Relaxed surfaces of Hf4ZrMnSb2 (I4/mcm)

Miller indices refer to the conventional cell with roughly a = 10.9 Å, c = 5.6 Å. A slab's termination, or an adsorbate's site, needn't be the most stable one. Unless it was free, the lattice is the bulk crystal's, which may come from another functional.

A (110) slab (16 Hf, 4 Mn, 8 Sb and 4 Zr atoms, net moment 5.2 μB), relaxed in r2SCAN with the first 13 atoms held:
32
Lattice="5.5114 0 0 2.7557 7.7766 0 0 0 28.816" pbc="T T F"
Hf 5.511 1.025 11.802
Hf 5.511 6.752 11.802
Sb 2.756 1.33 13.539
Zr 1.378 3.888 13.539
Zr 4.134 3.888 13.539
Sb 2.756 6.447 13.539
Hf 5.511 1.025 15.277
Hf 5.511 6.752 15.277
Sb 5.511 3.888 16.098
Hf 2.756 2.151 16.403
Hf 2.756 5.626 16.403
Mn 1.378 0 17.428
Mn 4.134 0 17.428
Hf 2.756 0.834 7.686
Hf 2.756 6.943 7.686
Sb 2.756 3.888 8.008
Hf 5.511 2.09 8.705
Hf 5.511 5.686 8.705
Mn 1.378 0 9.711
Mn 4.134 0 9.711
Hf 2.756 2.199 10.636
Hf 2.756 5.578 10.636
Sb 5.511 3.888 10.99
Hf 5.511 2.152 18.451
Hf 5.511 5.624 18.451
Sb 2.756 3.888 18.706
Hf 2.756 1.024 19.642
Hf 2.756 6.752 19.642
Zr 4.172 3.888 21.155
Zr 6.851 3.888 21.155
Sb 5.511 1.32 21.338
Sb 5.511 6.456 21.338

A (310) slab (32 Hf, 8 Mn, 16 Sb and 8 Zr atoms, net moment 7.8 μB), relaxed in r2SCAN with the first 32 atoms held:
64
Lattice="5.5114 0 0 2.7557 17.3891 0 0 0 30.6991" pbc="T T F"
Hf 5.511 8.555 11.895
Hf 2.756 0.045 12.265
Sb 2.756 2.928 12.766
Sb 5.511 14.506 12.81
Hf 2.756 12.816 13.315
Hf 2.756 8.051 13.405
Mn 4.134 10.433 13.36
Mn 6.889 10.433 13.36
Sb 5.511 6.361 13.91
Sb 5.511 0.55 13.955
Hf 5.511 3.433 14.456
Hf 5.511 12.312 14.826
Hf 2.756 4.943 14.959
Zr 4.134 15.65 15.099
Zr 6.889 15.65 15.099
Hf 5.511 8.968 15.239
Hf 2.756 1.599 15.372
Hf 2.756 10.479 15.743
Sb 2.756 13.362 16.243
Sb 2.756 7.55 16.288
Mn 1.378 3.478 16.838
Mn 4.134 3.478 16.838
Hf 5.511 5.86 16.793
Hf 5.511 1.095 16.883
Sb 5.511 10.983 17.433
Sb 5.511 16.795 17.388
Hf 5.511 13.866 17.933
Hf 2.756 5.357 18.304
Hf 2.756 15.377 18.437
Zr 1.378 8.695 18.577
Zr 4.134 8.695 18.577
Hf 2.756 2.012 18.717
Hf 5.511 17.193 7.822
Hf 5.511 1.327 8.287
Hf 2.756 15.694 8.57
Sb 5.511 4.007 9.252
Hf 2.756 2.325 9.797
Hf 5.511 15.048 10.004
Mn 4.139 17.35 9.96
Mn 6.884 17.35 9.96
Sb 2.756 13.158 10.178
Sb 2.756 7.587 10.431
Hf 2.756 10.341 11.166
Hf 5.511 1.825 11.374
Zr 1.376 5.223 11.576
Zr 4.135 5.223 11.576
Hf 5.511 11.879 11.602
Hf 2.756 15.848 11.784
Hf 2.756 12.07 18.821
Hf 5.511 3.549 19.263
Sb 5.511 0.575 19.732
Sb 5.511 6.391 19.714
Mn 4.137 13.946 20.254
Mn 6.886 13.946 20.254
Hf 5.511 16.326 20.264
Hf 5.511 11.549 20.398
Sb 2.756 4.012 20.939
Sb 2.756 9.898 20.92
Hf 2.756 15.785 21.824
Zr 1.443 1.597 21.938
Zr 4.068 1.597 21.938
Hf 2.756 12.582 21.914
Hf 5.511 14.018 22.408
Sb 5.511 16.729 23.311

A (210) slab (40 Hf, 10 Mn, 20 Sb and 10 Zr atoms, net moment 12.1 μB), relaxed in r2SCAN with the first 45 atoms held:
80
Lattice="5.5114 0 0 0 24.5919 0 0 0 30.4699" pbc="T T F"
Hf 0 14.849 12.032
Hf 2.756 24.3 12.23
Zr 1.378 4.918 12.324
Zr 4.134 4.918 12.324
Sb 2.756 13.105 12.292
Mn 1.378 17.214 12.324
Mn 4.134 17.214 12.324
Hf 2.756 10.129 12.418
Sb 2.756 21.324 12.356
Hf 0 19.579 12.616
Sb 2.756 2.491 13.133
Hf 0 8.184 13.067
Hf 0 11.553 13.131
Hf 2.756 15.498 13.977
Hf 2.756 18.867 14.041
Sb 0 24.56 13.974
Hf 2.756 7.472 14.491
Hf 0 16.922 14.689
Sb 0 5.728 14.752
Mn 1.378 9.837 14.783
Mn 4.134 9.837 14.783
Sb 0 13.946 14.815
Zr 1.378 22.133 14.783
Zr 4.134 22.133 14.783
Hf 0 2.751 14.878
Hf 2.756 12.202 15.075
Hf 2.756 0.807 15.526
Hf 2.756 4.176 15.59
Sb 0 19.705 15.592
Hf 0 8.12 16.436
Sb 2.756 17.183 16.433
Hf 0 11.489 16.5
Hf 0 0.094 16.95
Hf 2.756 9.545 17.148
Mn 1.378 2.459 17.242
Mn 4.134 2.459 17.242
Zr 1.378 14.755 17.242
Zr 4.134 14.755 17.242
Sb 2.756 22.942 17.211
Sb 2.756 6.568 17.274
Hf 2.756 19.966 17.337
Hf 0 4.824 17.535
Hf 0 18.021 17.985
Hf 0 21.39 18.049
Sb 2.756 12.328 18.052
Hf 2.756 0.103 7.8
Hf 0 23.096 8.326
Hf 0 1.545 8.485
Sb 0 20.336 9.557
Hf 2.756 22.256 9.653
Sb 0 4.057 9.836
Mn 1.383 24.537 9.937
Mn 4.128 24.537 9.937
Hf 2.756 2.312 10.118
Hf 0 17.335 10.173
Hf 2.756 15.763 10.72
Hf 2.756 18.887 10.77
Sb 2.756 7.423 11.483
Hf 0 22.79 11.521
Hf 0 1.593 11.605
Hf 2.756 0.732 18.887
Sb 0 9.831 18.893
Hf 2.756 4.105 19.037
Hf 2.756 17.306 19.459
Zr 1.326 7.333 19.588
Zr 4.185 7.333 19.588
Mn 1.381 19.704 19.641
Mn 4.13 19.704 19.641
Hf 0 2.175 19.659
Sb 0 23.76 19.696
Sb 0 15.588 19.75
Hf 2.756 22.062 19.992
Sb 0 4.933 20.544
Hf 0 18.117 21.103
Sb 2.756 2.37 21.398
Hf 0 21.302 21.459
Hf 2.756 19.465 21.787
Zr 1.439 24.436 22.033
Zr 4.072 24.436 22.033
Sb 2.756 22.013 23.072

A (110) slab (32 Hf, 8 Mn, 16 Sb and 8 Zr atoms, net moment 6.7 μB), relaxed in r2SCAN:
64
Lattice="5.5114 0 0 0 15.5533 0 0 0 30.5533" pbc="T T F"
Sb 0 9.027 7.476
Sb 0 14.303 7.476
Zr 1.311 11.665 7.694
Zr 4.2 11.665 7.694
Hf 2.756 8.787 9.228
Hf 2.756 14.543 9.228
Hf 0 0.901 9.378
Hf 0 6.876 9.378
Sb 0 3.888 9.737
Sb 2.756 11.665 10.127
Hf 2.756 2.086 10.435
Hf 2.756 5.69 10.435
Hf 0 9.946 10.398
Hf 0 13.384 10.398
Mn 1.387 7.779 11.389
Mn 4.124 7.779 11.389
Mn 1.387 15.551 11.389
Mn 4.124 15.551 11.389
Hf 0 2.19 12.359
Hf 0 5.586 12.359
Hf 2.756 9.906 12.445
Hf 2.756 13.424 12.445
Sb 2.756 3.888 12.706
Sb 0 11.665 12.755
Hf 2.756 1.017 13.528
Hf 2.756 6.76 13.528
Hf 0 8.801 13.534
Hf 0 14.528 13.534
Sb 0 1.327 15.245
Zr 1.372 3.888 15.244
Zr 4.139 3.888 15.244
Sb 0 6.45 15.245
Sb 2.756 9.103 15.308
Zr 1.384 11.665 15.309
Zr 4.128 11.665 15.309
Sb 2.756 14.226 15.308
Hf 2.756 1.025 17.02
Hf 2.756 6.752 17.02
Hf 0 8.793 17.025
Hf 0 14.536 17.025
Sb 2.756 3.888 17.798
Sb 0 11.665 17.848
Hf 0 2.13 18.108
Hf 0 5.647 18.108
Hf 2.756 9.967 18.194
Hf 2.756 13.363 18.194
Mn 1.369 0.003 19.164
Mn 4.143 0.003 19.164
Mn 1.369 7.774 19.164
Mn 4.143 7.774 19.164
Hf 0 9.863 20.118
Hf 0 13.467 20.118
Hf 2.756 2.17 20.155
Hf 2.756 5.607 20.155
Sb 0 3.888 20.426
Sb 2.756 11.665 20.816
Hf 2.756 8.678 21.175
Hf 2.756 14.652 21.175
Hf 0 1.01 21.325
Hf 0 6.766 21.325
Zr 1.444 3.888 22.859
Zr 4.067 3.888 22.859
Sb 2.756 1.25 23.077
Sb 2.756 6.527 23.077
